Relaxed structures from a DFT study of these cases:
- Al on Ga's site with added H near the interface of amorphous SiO2 on amorphous InGaZnO4
- Al on Ga's site near the interface of amorphous SiO2 on amorphous InGaZnO4

They can include metastable forms and reference structures, such as a clean host or a free molecule. Learned potentials proposed many of the starting structures, and made any amorphous part.

A periodic cell (Ga20HIn20O150Si35Zn20, net moment 1 μB), relaxed in r2SCAN:
246
Lattice="11 0 0 0 11 0 0 0 26.3236" pbc="T T T"
O 4.765 10.312 0.043
Si 9.328 10.086 0.117
O 7.635 9.984 0.186
O 6.734 1.902 0.403
O 9.784 0.554 0.463
O 1.56 7.487 0.516
Zn 8.853 2.153 0.602
O 4.646 3.751 0.56
Zn 0.469 5.785 0.565
Ga 6.284 0.167 0.719
O 2.156 2.516 0.712
O 2.114 10.44 0.798
In 5.415 5.809 0.915
O 9.568 6.03 0.979
O 6.644 7.491 1.169
O 10.004 9.037 1.183
Zn 3.002 3.896 1.95
In 8.644 7.552 1.92
Ga 0.913 8.721 1.907
In 1.892 1.006 2.173
O 9.08 3.257 2.159
O 1.083 4.751 2.185
O 6.077 10.823 2.502
O 4.3 5.418 2.662
O 2.704 8.469 2.844
Zn 4.669 9.371 2.774
Ga 10.714 3.626 2.858
O 6.049 2.922 3.129
O 10.944 7.494 3.104
O 0.747 10.264 3.134
O 3.543 10.925 3.322
O 0.505 2.049 3.354
O 3.164 2.547 3.421
Zn 7.9 2.562 3.484
Zn 3.608 6.966 3.694
O 8.159 8.588 3.675
Zn 7.556 10.38 3.723
Ga 5.579 4.575 3.778
In 5.003 1.316 3.892
O 7.044 5.685 3.888
Zn 0.786 5.916 3.895
O 8.639 0.895 4.202
Ga 2.263 9.858 4.155
O 5.089 8.194 4.343
O 10.364 4.537 4.5
In 10.689 0.616 4.658
In 9.949 8.21 4.813
O 2.395 6.131 4.943
Zn 6.838 7.453 4.857
O 6.35 0.137 5.184
Ga 2.569 2.219 5.162
O 1.797 0.542 5.377
O 4.788 4.593 5.444
In 8.41 4.994 5.38
O 7.322 3.184 5.566
O 2.61 8.956 5.718
O 10.661 9.843 5.798
O 4.283 1.877 5.879
O 8.55 7.019 5.88
H 5.882 10.655 5.878
O 0.132 6.968 6.115
Zn 4.584 8.696 6.216
O 10.183 1.864 6.333
O 1.885 3.564 6.274
Zn 10.884 3.688 6.325
Ga 3.179 4.994 6.284
In 8.036 1.326 6.38
Ga 1.807 7.49 6.545
Ga 5.655 3.498 6.721
O 6.166 7.842 7.012
In 1.936 10.49 7.249
O 9.445 4.784 7.296
O 8.127 10.454 7.329
O 3.058 6.439 7.42
O 4.293 10.131 7.514
O 6.144 1.806 7.596
Ga 9.973 6.63 7.552
Zn 9.992 9.839 7.642
Ga 4.491 0.966 7.657
O 6.605 4.88 7.676
O 4.008 3.902 7.891
Ga 7.482 8.813 7.875
O 2.726 1.256 8.159
O 1.574 8.614 8.184
O 9.187 8.13 8.323
Zn 10.396 1.676 8.388
O 8.507 2.208 8.446
Ga 2.397 3.034 8.433
Zn 5.722 6.537 8.474
O 0.286 10.979 8.493
Ga 7.979 4.018 8.61
O 0.566 3.262 8.751
O 0.38 6.162 8.778
Ga 6.802 1.455 9.4
In 2.307 6.958 9.416
O 4.358 7.622 9.513
O 6.836 9.116 9.589
O 5.003 0.714 9.661
Ga 10.792 4.684 9.67
Zn 4.834 4.067 9.841
In 4.76 9.607 9.764
O 6.629 3.283 9.928
O 8.955 4.899 9.935
Zn 0.917 9.631 9.999
O 3.121 3.018 10.235
O 6.298 6.11 10.458
O 3.501 5.536 10.584
O 2.84 10.112 10.744
O 7.659 0.68 10.831
In 8.363 9.611 10.902
O 10.315 10.312 10.885
In 3.134 1.119 10.991
O 1.393 7.992 11.098
Ga 7.945 5.83 11.241
O 0.541 4.966 11.336
Ga 4.779 6.719 11.347
O 9.763 2.5 11.418
Zn 2.368 4.254 11.533
O 8.974 7.291 11.674
Ga 10.576 0.885 11.84
In 7.729 2.63 11.813
O 1.269 1.602 11.975
O 4.764 8.498 12.049
O 5.699 2.492 12.349
In 0.145 6.902 12.363
Zn 10.558 3.827 12.609
O 7.617 4.617 12.591
In 2.697 8.929 12.737
O 7.58 9.472 12.832
O 3.598 1.095 13.069
O 4.577 5.714 13.089
O 9.926 0.056 13.429
O 2.193 6.858 13.398
Si 5.104 1.524 13.543
O 2.463 4.159 13.465
Ga 5.759 9.191 13.533
O 10.229 5.491 13.645
Zn 8.516 7.894 13.559
O 5.931 0.124 13.663
Zn 7.911 0.193 13.745
O 10.411 8.387 13.709
O 1.371 10.164 13.765
In 5.967 4.207 13.904
Si 3.121 5.615 13.904
In 1.896 2.03 13.999
O 8.209 2.094 14.014
O 10.851 2.686 14.146
Si 10.837 9.885 14.156
O 6.644 7.745 14.401
O 4.078 9.205 14.516
O 5.1 2.524 14.787
Si 9.458 2.545 14.977
Si 9.756 5.448 15.191
O 8.654 6.644 15.415
O 9.081 4.024 15.539
O 6.357 5.291 15.543
O 3.423 5.64 15.493
Si 7 6.724 15.627
O 10.373 10.024 15.72
O 2.104 2.021 15.978
O 0.041 5.681 16.127
Si 4.051 9.685 16.082
O 9.718 1.547 16.219
O 5.378 10.587 16.277
O 2.74 10.516 16.503
O 7.895 10.76 16.462
Si 9.5 0.006 16.657
Si 3.593 5.111 17.021
O 6.649 7.404 17.047
Si 2.467 1 17.142
O 4.394 3.733 17.069
O 4.214 8.454 17.104
Si 6.51 0.179 17.241
O 6.314 1.778 17.395
O 2.093 4.948 17.635
Si 0.579 5.514 17.629
Si 4.963 2.519 17.94
Si 5.258 7.496 17.879
O 3.788 1.409 18.011
O 4.456 6.105 17.975
O 1.263 0.927 18.219
O 9.914 10.764 18.191
O 0.565 7.005 18.272
O 10.587 4.554 18.484
O 6.468 10.526 18.724
Si 10.914 0.714 19.051
O 10.071 2.077 19.284
O 5.735 8.072 19.328
O 5.359 3.084 19.416
O 2.602 8.11 19.598
Si 1.152 7.391 19.713
Si 10.341 3.587 19.756
Si 5.87 9.599 19.899
O 4.345 9.965 20.329
O 3.127 4.023 20.418
O 0.27 0.045 20.469
O 0.164 8.41 20.488
O 1.337 6.037 20.566
O 0.66 3.522 20.678
Si 4.707 3.851 20.662
O 9.115 4.129 20.692
O 5.276 5.359 20.866
Si 3.333 8.828 20.862
Si 1.78 4.583 21.083
O 6.732 9.764 21.248
Si 0.608 9.731 21.33
O 4.052 7.659 21.743
O 2.181 9.586 21.706
O 4.952 3.008 22.02
Si 5.022 6.406 22.072
Si 8.821 3.97 22.275
O 6.486 6.963 22.427
O 7.533 3.039 22.522
O 1.932 4.719 22.68
O 10.834 9.815 22.724
Si 6.758 10.362 22.773
O 6.076 0.828 22.852
O 8.905 8.04 22.86
Si 6.104 2.427 22.986
O 10.156 3.415 22.995
O 8.542 5.409 23.032
O 8.339 10.608 23.093
Si 7.856 6.884 23.236
O 4.382 5.565 23.331
Si 9.439 9.479 23.419
O 6.098 9.367 23.839
Si 2.928 5.064 23.889
O 5.774 2.874 24.512
Si 10.575 3.426 24.566
O 2.363 6.351 24.715
O 0.747 2.339 24.8
O 2.973 3.701 24.78
O 7.58 6.924 24.844
O 9.705 9.437 25.003
O 3.003 0.927 25.114
O 2.842 9.089 25.067
O 10.916 4.916 25.159
O 9.142 3.154 25.319
Si 2.253 2.37 25.416
In 8.716 5.257 25.63
In 6.19 8.461 25.646
Si 2.758 7.579 25.702
Si 3.164 10.48 25.886
Si 5.951 3.213 26.083
O 4.313 7.283 26.175
O 6.881 4.552 26.299

A periodic cell (Ga20HIn20O150Si35Zn20, charge -1), relaxed in r2SCAN:
246
Lattice="11 0 0 0 11 0 0 0 26.3236" pbc="T T T"
Si 9.327 10.111 0.083
O 7.639 10.029 0.164
O 9.794 0.593 0.331
O 6.743 1.955 0.424
Zn 0.492 5.854 0.543
O 1.558 7.569 0.513
Zn 8.883 2.178 0.594
O 4.651 3.822 0.562
Ga 6.299 0.217 0.738
O 2.163 2.6 0.68
O 2.21 10.551 0.81
In 5.425 5.856 0.965
O 9.598 6.107 0.966
O 6.706 7.493 1.128
O 10.002 9.097 1.177
Ga 0.893 8.768 1.941
Zn 2.975 3.967 1.96
In 8.681 7.595 1.958
O 8.997 3.383 2.074
In 1.918 1.107 2.175
O 1.057 4.837 2.17
O 6.06 10.819 2.491
O 4.263 5.482 2.675
Zn 4.625 9.441 2.745
Ga 10.646 3.721 2.786
O 2.697 8.538 2.833
O 5.926 2.909 3.135
O 10.908 7.567 3.127
O 0.727 10.348 3.08
O 0.356 2.088 3.15
O 3.095 2.585 3.365
Zn 7.806 2.631 3.372
O 3.551 10.993 3.398
O 8.134 8.571 3.683
Ga 5.503 4.569 3.804
Zn 3.623 7.059 3.767
Zn 7.521 10.365 3.786
O 6.989 5.663 3.854
Zn 0.757 5.978 3.921
O 8.541 0.988 4.059
In 5.087 1.249 4.081
Ga 2.232 9.943 4.126
O 5.095 8.282 4.275
O 10.283 4.626 4.411
In 10.599 0.71 4.545
Zn 6.824 7.417 4.869
In 9.941 8.261 4.877
O 2.36 6.25 4.957
Ga 2.547 2.308 5.117
O 1.653 0.705 5.329
O 6.346 10.956 5.28
In 8.327 4.939 5.384
O 7.224 3.164 5.534
O 4.756 4.725 5.467
O 1.891 9.095 5.639
O 9.922 10.098 5.736
O 8.585 6.931 5.821
O 4.246 2.042 5.88
O 1.76 3.696 6.033
Zn 5.235 9.382 5.978
O 10.09 1.968 6.192
Zn 10.833 3.767 6.204
O 0.118 7.04 6.177
In 7.937 1.248 6.285
Ga 3.088 5.016 6.268
Ga 1.825 7.557 6.572
Ga 5.515 3.472 6.735
O 6.229 7.854 6.846
O 3.943 10.37 6.942
In 1.884 10.601 7.194
O 9.433 4.789 7.29
O 3.086 6.493 7.422
Ga 9.867 6.677 7.514
O 6.094 1.814 7.595
O 6.516 4.84 7.686
Zn 9.802 9.977 7.703
Ga 4.523 0.868 7.775
O 3.857 3.994 7.789
O 7.905 10.71 7.915
Zn 5.337 6.482 8.032
Ga 7.249 8.873 8.121
Zn 10.474 1.806 8.201
O 9.073 8.228 8.198
H 5.682 9.649 8.221
O 8.579 2.223 8.318
O 1.664 8.681 8.267
O 0.235 0.048 8.38
O 2.778 1.284 8.41
Ga 7.917 3.965 8.591
Ga 2.529 3.094 8.655
O 0.68 3.316 8.803
O 0.288 6.26 8.803
Ga 7.103 1.141 9.197
In 2.284 6.985 9.435
O 4.463 7.451 9.531
Ga 10.753 4.729 9.62
O 5.098 0.548 9.67
O 6.829 2.995 9.911
O 8.903 4.891 9.892
Zn 0.994 9.587 9.946
O 6.997 8.618 9.977
In 4.979 9.424 10.007
O 3.354 3.066 10.405
Zn 5.192 3.759 10.53
O 7.737 0.461 10.829
O 6.132 5.562 10.79
O 3.169 5.69 10.804
O 2.952 10 10.798
O 10.417 10.233 10.841
In 3.2 1.031 10.884
In 8.522 9.427 11.039
O 1.364 7.998 11.163
O 0.427 4.896 11.342
Ga 7.918 5.679 11.296
Ga 4.707 6.58 11.343
O 9.786 2.395 11.375
Zn 2.255 4.202 11.583
Ga 10.642 0.817 11.775
In 7.766 2.393 11.763
O 8.95 7.136 11.773
O 1.331 1.543 11.873
O 4.812 8.373 12.077
O 5.694 2.508 12.28
In 0.2 6.815 12.392
Zn 10.351 3.808 12.587
O 7.828 4.391 12.65
In 2.707 8.866 12.737
O 3.609 1.096 13.02
O 7.656 9.374 12.982
O 4.587 5.58 13.159
O 9.974 10.994 13.372
O 5.943 0.086 13.52
Si 5.114 1.49 13.48
O 2.418 4.108 13.522
O 2.219 6.811 13.465
Ga 5.807 9.104 13.542
Zn 8.563 7.761 13.649
O 10.276 5.448 13.701
O 10.452 8.336 13.702
Zn 7.937 0.109 13.796
O 1.412 10.131 13.793
In 1.887 1.981 13.929
In 6.086 4.154 13.912
Si 3.126 5.54 13.946
O 8.218 1.987 14.061
O 10.842 2.628 14.085
Si 10.87 9.838 14.134
O 6.628 7.638 14.465
O 4.125 9.172 14.508
O 5.202 2.458 14.744
Si 9.49 2.474 14.97
Si 9.794 5.376 15.229
O 3.414 5.609 15.543
O 8.682 6.571 15.462
O 9.12 3.948 15.558
O 6.41 5.189 15.602
Si 7.023 6.635 15.681
O 10.375 9.974 15.697
O 2.143 1.943 15.917
Si 4.104 9.654 16.067
O 9.795 1.5 16.223
O 0.077 5.621 16.159
O 5.417 10.59 16.233
O 2.783 10.451 16.518
O 7.926 10.752 16.461
Si 9.539 10.965 16.65
Si 2.496 0.953 17.104
O 4.409 3.705 17.082
Si 3.603 5.083 17.056
O 6.705 7.302 17.117
O 4.309 8.434 17.096
Si 6.534 0.169 17.225
O 6.336 1.764 17.413
O 2.113 4.912 17.701
Si 0.604 5.489 17.662
Si 5.299 7.455 17.909
O 3.806 1.373 17.99
Si 4.974 2.489 17.95
O 4.461 6.084 18.012
O 1.289 0.898 18.184
O 9.947 10.728 18.189
O 0.578 6.999 18.263
O 10.594 4.551 18.517
O 6.48 10.492 18.696
Si 10.95 0.692 19.031
O 10.117 2.058 19.275
O 5.346 3.047 19.436
O 5.755 8.055 19.356
O 2.606 8.132 19.572
Si 1.165 7.398 19.699
Si 10.354 3.566 19.773
Si 5.884 9.596 19.893
O 4.357 9.969 20.31
O 0.311 0.039 20.456
O 3.127 4.006 20.453
O 1.363 6.043 20.542
O 0.176 8.408 20.485
O 0.661 3.534 20.712
Si 4.709 3.832 20.68
O 9.1 4.081 20.681
Si 3.344 8.832 20.841
O 5.286 5.341 20.861
Si 1.786 4.599 21.101
O 6.744 9.8 21.236
Si 0.626 9.728 21.328
O 4.059 7.654 21.708
O 2.198 9.578 21.702
O 4.959 3.003 22.043
Si 5.04 6.414 22.048
Si 8.818 3.972 22.272
O 6.502 6.982 22.378
O 7.537 3.038 22.542
O 1.934 4.798 22.689
O 10.847 9.822 22.717
O 8.916 8.051 22.815
Si 6.774 10.372 22.773
O 6.085 0.833 22.886
Si 6.11 2.433 23.018
O 10.162 3.446 22.989
O 8.542 5.428 22.977
O 8.357 10.62 23.079
Si 7.864 6.897 23.203
O 4.402 5.603 23.323
Si 9.447 9.478 23.402
O 6.128 9.346 23.814
Si 2.944 5.13 23.895
O 5.781 2.897 24.534
Si 10.587 3.484 24.559
O 2.4 6.42 24.73
O 0.768 2.405 24.77
O 2.998 3.76 24.761
O 7.591 6.94 24.806
O 9.691 9.404 24.987
O 3.03 0.999 25.079
O 10.925 4.979 25.14
O 2.861 9.159 25.073
O 9.158 3.214 25.316
Si 2.271 2.434 25.398
In 8.717 5.301 25.659
Si 2.778 7.655 25.724
In 6.22 8.495 25.651
Si 3.21 10.561 25.87
Si 5.956 3.263 26.104
O 4.325 7.352 26.217
O 6.881 4.605 26.3
O 4.819 10.376 26.297

A periodic cell (Ga20HIn20O150Si35Zn20, charge -1), relaxed in r2SCAN:
246
Lattice="11 0 0 0 11 0 0 0 26.3236" pbc="T T T"
Si 9.301 10.083 0.108
O 4.737 10.313 0.137
O 7.609 9.976 0.169
O 9.735 0.558 0.442
O 6.719 1.899 0.414
O 1.527 7.496 0.54
O 4.634 3.757 0.58
Zn 0.461 5.792 0.603
Zn 8.832 2.163 0.677
Ga 6.291 0.167 0.78
O 2.142 2.556 0.756
O 2.063 10.482 0.833
In 5.408 5.799 0.954
O 9.562 6.021 1.035
O 6.69 7.437 1.148
O 9.988 9.038 1.17
Zn 2.978 3.926 2.025
In 8.668 7.551 1.999
Ga 0.857 8.741 1.958
In 1.881 1.048 2.226
O 9.027 3.245 2.248
O 1.055 4.793 2.233
O 6.109 10.825 2.546
O 4.307 5.416 2.695
Zn 4.651 9.43 2.723
O 2.62 8.482 2.848
Ga 10.677 3.677 2.9
O 6.005 2.887 3.189
O 10.84 7.561 3.172
O 0.698 10.297 3.189
O 0.425 2.063 3.328
O 3.508 10.954 3.3
O 3.133 2.562 3.457
Zn 7.86 2.518 3.58
Zn 3.62 7.018 3.712
O 8.116 8.549 3.708
Ga 5.589 4.561 3.817
O 7.046 5.682 3.948
In 5.025 1.247 4.023
Zn 0.73 6.018 3.981
Zn 7.362 10.28 4.053
O 5.1 8.218 4.191
Ga 2.244 9.879 4.154
O 8.541 0.838 4.369
O 10.363 4.594 4.53
In 10.669 0.675 4.702
O 2.403 6.184 4.931
Zn 6.789 7.422 4.948
In 9.859 8.34 4.926
Ga 2.593 2.272 5.207
O 6.016 10.891 5.314
O 1.793 0.618 5.402
O 4.801 4.662 5.479
In 8.418 4.991 5.462
O 7.35 3.203 5.561
O 2.668 9.059 5.715
O 4.291 1.977 5.94
Zn 4.926 9.283 5.945
O 10.586 9.971 5.919
O 8.607 6.97 5.964
O 0.176 7.113 6.118
H 8.013 9.411 6.056
O 10.194 1.97 6.325
O 1.913 3.629 6.279
Ga 3.176 5.061 6.279
Zn 10.936 3.778 6.356
In 8.042 1.354 6.454
Ga 1.871 7.612 6.55
Ga 5.656 3.572 6.769
O 6.11 7.907 6.88
In 2.029 10.574 7.273
O 9.542 4.843 7.355
O 2.92 6.415 7.461
Ga 9.98 6.747 7.538
O 6.213 1.921 7.587
Ga 7.523 8.994 7.59
O 4.236 10.181 7.565
Ga 4.622 0.986 7.663
O 6.681 4.953 7.659
Zn 10 10.029 7.802
O 4.074 4.002 7.939
O 8.014 10.874 8.01
O 2.857 1.329 8.241
O 1.611 8.702 8.209
O 9.206 8.3 8.305
Zn 10.506 1.817 8.365
Zn 5.801 6.711 8.433
O 0.398 0.136 8.502
O 8.638 2.32 8.476
Ga 2.513 3.104 8.494
Ga 7.983 4.047 8.64
O 0.686 3.382 8.762
O 0.301 6.321 8.858
Ga 7.087 1.247 9.314
In 2.29 6.987 9.423
O 6.818 8.883 9.396
O 4.352 7.602 9.51
O 5.209 0.65 9.632
Ga 10.784 4.763 9.635
In 4.804 9.58 9.66
O 6.705 3.198 9.892
Zn 4.958 4.088 9.876
O 8.952 4.919 9.964
Zn 1.001 9.649 9.979
O 3.251 3.038 10.289
O 6.233 5.995 10.45
O 3.421 5.566 10.596
In 8.408 9.351 10.662
O 2.913 10.102 10.706
O 10.305 10.229 10.728
O 7.798 0.608 10.947
In 3.218 1.102 10.913
O 1.419 8.019 11.135
Ga 7.909 5.827 11.235
O 9.796 2.508 11.331
O 0.553 4.963 11.312
Ga 4.73 6.694 11.326
Zn 2.38 4.236 11.535
O 8.985 7.269 11.602
Ga 10.544 0.837 11.655
In 7.745 2.696 11.723
O 1.275 1.497 11.854
O 4.732 8.428 12.069
O 5.719 2.489 12.33
In 0.178 6.865 12.351
Zn 10.6 3.787 12.566
O 7.605 4.64 12.6
O 7.503 9.342 12.582
In 2.704 8.92 12.733
O 3.621 1.077 13.018
Zn 7.893 0.196 13.121
O 4.549 5.654 13.084
O 9.921 0.014 13.26
O 2.178 6.829 13.413
Si 5.132 1.493 13.507
O 2.42 4.115 13.463
Zn 8.51 7.927 13.494
Ga 5.766 9.169 13.485
O 5.952 0.08 13.575
O 10.235 5.456 13.615
O 10.402 8.371 13.643
O 1.358 10.171 13.753
In 1.849 1.889 13.902
O 8.199 2.027 13.86
In 5.96 4.171 13.897
Si 3.092 5.565 13.896
O 10.836 2.614 14.089
Si 10.802 9.885 14.066
O 6.716 7.821 14.443
O 4.08 9.206 14.502
O 5.144 2.462 14.777
Si 9.406 2.466 14.863
Si 9.733 5.373 15.149
O 9.019 3.951 15.423
O 8.667 6.588 15.418
O 6.316 5.328 15.497
O 3.388 5.609 15.489
Si 7.023 6.727 15.623
O 10.292 10.014 15.613
O 2.14 1.963 15.877
O 9.627 1.506 16.142
O 0.007 5.542 16.121
Si 4.052 9.676 16.067
O 5.349 10.614 16.268
O 2.724 10.471 16.517
O 7.862 10.677 16.582
Si 9.452 10.969 16.605
Si 3.58 5.09 17.01
Si 2.471 0.988 17.084
O 4.409 3.726 17.053
O 6.669 7.359 17.071
O 4.242 8.439 17.08
Si 6.476 0.164 17.265
O 6.318 1.771 17.416
O 2.086 4.901 17.642
Si 0.556 5.424 17.621
Si 4.956 2.506 17.928
Si 5.262 7.471 17.87
O 3.778 1.401 17.971
O 4.434 6.093 17.966
O 9.98 10.723 18.109
O 1.263 0.997 18.162
O 0.505 6.922 18.255
O 10.591 4.462 18.506
O 6.352 10.537 18.76
Si 10.939 0.678 18.992
O 10.06 2.002 19.311
O 5.702 8.05 19.332
O 5.312 3.061 19.421
O 2.529 8.036 19.592
Si 1.073 7.325 19.699
Si 10.338 3.509 19.785
Si 5.785 9.577 19.914
O 4.248 9.905 20.334
O 0.338 10.974 20.384
O 3.105 4.038 20.456
O 0.084 8.353 20.463
O 1.242 5.985 20.578
O 0.65 3.456 20.724
Si 4.684 3.827 20.675
O 9.106 4.051 20.712
O 5.293 5.319 20.883
Si 3.261 8.745 20.859
Si 1.74 4.557 21.117
Si 0.557 9.673 21.294
O 6.629 9.748 21.277
O 4.009 7.589 21.727
O 2.106 9.463 21.732
O 4.928 2.98 22.03
Si 5.008 6.37 22.079
Si 8.798 3.928 22.296
O 6.456 6.96 22.441
O 7.511 2.994 22.549
O 1.901 4.731 22.711
O 10.743 9.841 22.658
Si 6.675 10.334 22.805
O 6.01 0.807 22.901
O 8.878 8.021 22.855
Si 6.07 2.407 23.015
O 10.126 3.396 23.046
O 8.51 5.386 23
O 8.257 10.576 23.111
Si 7.837 6.856 23.232
O 4.369 5.538 23.342
Si 9.387 9.471 23.408
Si 2.908 5.072 23.915
O 6.018 9.339 23.874
O 5.748 2.881 24.532
Si 10.557 3.436 24.615
O 2.371 6.372 24.737
O 0.736 2.356 24.847
O 2.955 3.713 24.808
O 7.576 6.902 24.839
O 9.689 9.442 24.987
O 2.832 9.106 25.126
O 3.003 0.948 25.17
O 10.898 4.938 25.181
O 9.138 3.173 25.391
Si 2.243 2.389 25.467
In 8.701 5.273 25.686
Si 2.742 7.591 25.75
In 6.191 8.444 25.68
Si 3.144 10.498 25.951
Si 5.934 3.21 26.107
O 4.295 7.289 26.237
O 6.868 4.547 26.32

A periodic cell (Ga20HIn20O150Si35Zn20, net moment 1 μB), relaxed in r2SCAN:
246
Lattice="11 0 0 0 11 0 0 0 26.3236" pbc="T T T"
Si 9.304 10.052 0.118
O 4.721 10.277 0.072
O 7.61 9.95 0.168
O 6.712 1.869 0.387
O 9.761 0.522 0.452
O 1.523 7.449 0.507
Zn 8.832 2.119 0.567
O 4.625 3.716 0.562
Zn 0.423 5.759 0.592
Ga 6.264 0.135 0.727
O 2.135 2.481 0.724
O 2.061 10.402 0.814
In 5.374 5.779 0.923
O 9.518 6.01 0.992
O 6.585 7.476 1.158
O 9.972 9.008 1.194
In 8.574 7.545 1.895
Ga 0.9 8.681 1.898
Zn 2.992 3.846 1.968
O 9.045 3.21 2.145
In 1.878 0.977 2.198
O 1.054 4.69 2.183
O 6.059 10.768 2.494
O 4.282 5.369 2.675
Zn 4.641 9.339 2.684
Ga 10.687 3.559 2.848
O 2.719 8.417 2.81
O 5.996 2.816 3.148
O 10.979 7.422 3.078
O 0.709 10.178 3.188
O 0.427 1.96 3.335
O 3.504 10.902 3.302
Zn 7.849 2.414 3.388
O 3.119 2.508 3.447
Zn 3.68 6.961 3.734
O 8.143 8.515 3.691
Ga 5.55 4.482 3.775
O 7.005 5.617 3.875
Zn 0.818 5.848 3.879
Zn 7.396 10.267 3.877
In 5.014 1.189 4.002
Ga 2.273 9.788 4.123
O 8.552 0.81 4.234
O 5.132 8.203 4.27
O 10.377 4.47 4.493
In 10.634 0.54 4.678
In 9.957 8.11 4.757
O 2.424 6.109 4.941
Zn 6.823 7.366 4.878
Ga 2.53 2.18 5.175
In 8.409 4.889 5.298
O 6.154 10.896 5.285
O 1.721 0.524 5.415
O 4.758 4.56 5.44
O 7.24 3.157 5.58
O 2.659 8.992 5.699
O 4.231 1.858 5.919
O 8.604 6.889 5.862
O 10.354 9.783 5.866
Zn 5.067 9.31 5.976
O 0.195 6.968 6.089
In 7.89 1.286 6.346
O 10.085 1.788 6.331
O 1.847 3.532 6.291
Zn 10.855 3.572 6.327
Ga 3.162 4.939 6.307
Ga 1.937 7.452 6.431
H 9.039 10.104 6.535
Ga 5.634 3.512 6.739
O 6.234 7.917 6.944
O 8.261 10.338 7.154
O 9.41 4.662 7.253
In 2.08 10.476 7.261
O 3.085 6.391 7.438
Ga 9.994 6.468 7.453
O 6.135 1.814 7.634
O 4.266 10.142 7.59
Ga 4.504 0.976 7.663
O 6.558 4.896 7.692
Zn 10.583 9.261 7.836
O 3.981 3.877 7.893
Ga 7.593 8.727 7.872
O 1.493 8.554 8.066
O 2.754 1.251 8.237
Zn 10.342 1.526 8.342
Zn 5.582 6.598 8.326
O 9.239 7.971 8.313
O 8.467 2.149 8.47
Ga 2.359 3.016 8.461
O 0.369 10.899 8.489
Ga 7.957 3.999 8.59
O 0.386 6.042 8.719
O 0.517 3.158 8.78
In 2.252 6.963 9.378
Ga 6.793 1.49 9.473
O 4.324 7.676 9.488
O 6.92 9.273 9.503
O 5.027 0.732 9.731
Ga 10.769 4.608 9.684
Zn 4.827 4.135 9.809
In 4.797 9.633 9.769
O 6.617 3.324 9.941
O 8.933 4.914 9.9
O 3.12 3.071 10.248
Zn 0.986 9.81 10.163
O 6.277 6.176 10.403
O 3.479 5.591 10.569
O 2.864 10.164 10.797
O 7.665 0.751 10.927
In 8.375 9.691 10.928
O 10.306 10.444 10.878
In 3.181 1.178 11.015
O 1.37 8.047 11.051
Ga 7.921 5.888 11.18
O 0.53 5.015 11.327
Ga 4.769 6.766 11.309
O 9.77 2.613 11.435
Zn 2.361 4.307 11.53
O 8.959 7.345 11.638
In 7.733 2.731 11.835
Ga 10.569 0.999 11.865
O 1.285 1.656 11.986
O 4.782 8.544 12.033
In 0.122 6.959 12.326
O 5.696 2.55 12.366
O 7.589 4.718 12.578
Zn 10.574 3.91 12.65
In 2.711 8.963 12.753
O 7.575 9.512 12.835
O 3.604 1.147 13.099
O 4.554 5.77 13.077
O 9.92 0.12 13.426
O 2.174 6.912 13.384
O 2.44 4.216 13.464
Zn 8.498 7.913 13.54
Ga 5.761 9.237 13.534
Si 5.111 1.58 13.565
O 5.932 0.174 13.677
Zn 7.905 0.262 13.698
O 10.219 5.568 13.654
O 10.385 8.444 13.668
O 1.358 10.194 13.75
In 5.944 4.276 13.898
Si 3.104 5.67 13.898
In 1.901 2.088 14.009
O 8.207 2.158 14.011
Si 10.822 9.931 14.138
O 10.849 2.732 14.158
O 6.639 7.785 14.396
O 4.079 9.241 14.515
O 5.108 2.583 14.804
Si 9.453 2.592 14.986
Si 9.748 5.505 15.201
O 8.645 6.697 15.433
O 9.081 4.074 15.543
O 6.35 5.34 15.548
O 3.409 5.684 15.488
Si 6.99 6.774 15.632
O 10.355 10.058 15.701
O 2.092 2.075 15.989
O 0.035 5.728 16.135
Si 4.041 9.726 16.083
O 9.698 1.579 16.219
O 5.373 10.615 16.285
O 2.731 10.567 16.485
O 7.886 10.781 16.491
Si 9.49 0.034 16.654
Si 3.582 5.146 17.014
O 6.624 7.46 17.044
Si 2.462 1.044 17.142
O 4.391 3.773 17.067
O 4.183 8.495 17.107
Si 6.501 0.207 17.256
O 6.311 1.809 17.393
O 2.083 4.971 17.63
Si 0.57 5.536 17.636
Si 4.963 2.555 17.933
Si 5.233 7.538 17.879
O 3.787 1.446 18.006
O 4.438 6.143 17.969
O 1.265 0.961 18.227
O 9.928 10.776 18.178
O 0.556 7.018 18.296
O 10.577 4.564 18.477
O 6.435 10.564 18.744
Si 10.914 0.728 19.049
O 10.056 2.083 19.28
O 5.707 8.103 19.33
O 5.362 3.115 19.409
O 2.59 8.124 19.625
Si 10.327 3.594 19.748
Si 1.144 7.397 19.738
Si 5.848 9.624 19.914
O 3.114 4.016 20.406
O 4.326 9.982 20.365
O 0.267 0.049 20.464
O 0.15 8.411 20.512
O 1.335 6.04 20.584
O 0.647 3.523 20.666
Si 4.695 3.862 20.658
O 9.103 4.135 20.687
O 5.245 5.376 20.869
Si 3.315 8.841 20.893
Si 1.771 4.575 21.08
Si 0.589 9.742 21.341
O 6.722 9.771 21.258
O 2.158 9.595 21.733
O 4.032 7.668 21.772
O 4.944 3.014 22.012
Si 4.997 6.409 22.087
Si 8.809 3.965 22.27
O 6.464 6.96 22.439
O 7.524 3.029 22.513
O 1.925 4.681 22.678
O 10.795 9.838 22.723
Si 6.726 10.358 22.788
O 6.053 0.829 22.853
O 8.885 8.033 22.858
Si 6.091 2.427 22.981
O 10.147 3.414 22.989
O 8.524 5.401 23.03
O 8.301 10.594 23.139
Si 7.839 6.875 23.238
O 4.363 5.552 23.34
Si 9.415 9.469 23.43
O 6.038 9.366 23.84
Si 2.909 5.036 23.892
O 5.763 2.878 24.505
Si 10.552 3.415 24.563
O 2.328 6.324 24.702
O 0.721 2.327 24.809
O 2.952 3.674 24.788
O 7.561 6.914 24.846
O 9.7 9.399 25.01
O 2.965 0.894 25.13
O 2.804 9.061 25.077
O 10.883 4.9 25.172
O 9.111 3.137 25.299
Si 2.227 2.345 25.429
In 8.686 5.237 25.631
In 6.145 8.438 25.634
Si 2.722 7.544 25.696
Si 3.121 10.447 25.904
Si 5.931 3.189 26.083
O 4.276 7.245 26.165
O 6.857 4.53 26.315
